Relaxed structures: In0.1875Ga0.8125As0.5625P0.4375/Al0.5625Ga0.4375As on GaAs(001)

Each layer is strained to the substrate's lattice, and an alloy is one quasirandom cell.

A superlattice of the two layers (Al13As37Ga31In4P11), relaxed in r2SCAN:
96
Lattice="7.9917 0 0 0 7.9917 0 0 0 33.8719" pbc="T T T"
Ga 0.003 3.991 0.711
Ga 3.991 4 0.669
Ga 3.95 7.978 0.748
In 0.049 0.009 0.756
As 2.026 3.995 2.12
As 5.966 3.991 2.104
As 5.899 0 2.203
P 2.102 7.984 2.226
Ga 2.083 1.975 3.537
Ga 5.919 2.018 3.565
Ga 2.042 6.007 3.554
Ga 5.964 5.968 3.554
P 7.983 5.927 4.81
As 0.008 2.061 4.867
P 4.018 5.996 4.919
P 3.996 1.984 4.963
Ga 4.006 4.011 6.222
Ga 7.976 4.067 6.255
Ga 4.017 7.961 6.313
In 7.969 7.922 6.36
As 2.02 4.103 7.606
As 5.962 4.013 7.693
P 2.114 7.878 7.71
P 5.878 7.98 7.8
In 2.032 1.987 9.09
Ga 5.94 1.979 9.108
Ga 2.091 6.002 9.129
Ga 5.907 6.017 9.146
As 0.01 5.935 10.447
As 7.896 2.068 10.541
P 3.991 5.999 10.575
As 4.073 1.991 10.672
Ga 7.973 4.027 11.969
Ga 4.01 4.069 11.967
Ga 3.977 7.918 12.016
In 0.033 7.971 12.049
As 2.005 4.016 13.373
As 5.986 4.04 13.412
P 2.114 7.972 13.476
As 5.893 7.957 13.509
Ga 2.077 1.978 14.768
Ga 5.927 2.022 14.815
Ga 2.022 6.014 14.831
Ga 5.983 5.976 14.909
As 0.017 1.993 16.14
P 3.989 2.017 16.191
P 0.023 6.006 16.175
P 3.984 5.977 16.21
Al 3.993 0.001 17.501
Al 0.019 4.037 17.509
Ga 3.984 3.998 17.53
Al 0.008 7.958 17.528
As 2.007 0.001 18.935
As 1.993 3.997 18.948
As 6.003 4 18.92
As 5.989 7.987 18.922
Ga 5.996 2.001 20.343
Ga 5.988 5.99 20.35
Al 1.998 1.998 20.355
Ga 2.006 5.994 20.358
As 0 1.995 21.769
As 3.999 1.996 21.768
As 3.999 5.998 21.779
As 7.99 5.999 21.768
Al 4 0.003 23.196
Al 7.989 0.001 23.192
Ga 3.999 3.996 23.188
Ga 7.989 3.998 23.183
As 1.997 0.002 24.608
As 5.996 0.002 24.611
As 1.996 3.995 24.61
As 5.995 3.993 24.612
Al 1.994 1.998 26.03
Al 5.996 1.996 26.034
Al 1.994 5.994 26.025
Ga 5.994 5.993 26.03
As 3.995 1.989 27.444
As 3.993 6.002 27.444
As 7.99 1.999 27.456
As 0 5.994 27.457
Al 7.989 0 28.879
Ga 4 3.998 28.85
Al 7.986 3.997 28.875
Al 3.996 7.99 28.88
As 1.995 0.002 30.296
As 5.993 0.002 30.301
As 2.013 3.992 30.267
As 5.976 3.993 30.289
Al 2.017 2.011 31.702
Ga 5.968 2.002 31.728
Ga 2.007 5.978 31.696
Ga 5.979 5.989 31.715
As 0.011 2.083 33.08
As 0.006 5.914 33.092
As 3.983 6.009 33.147
As 3.979 1.976 33.165
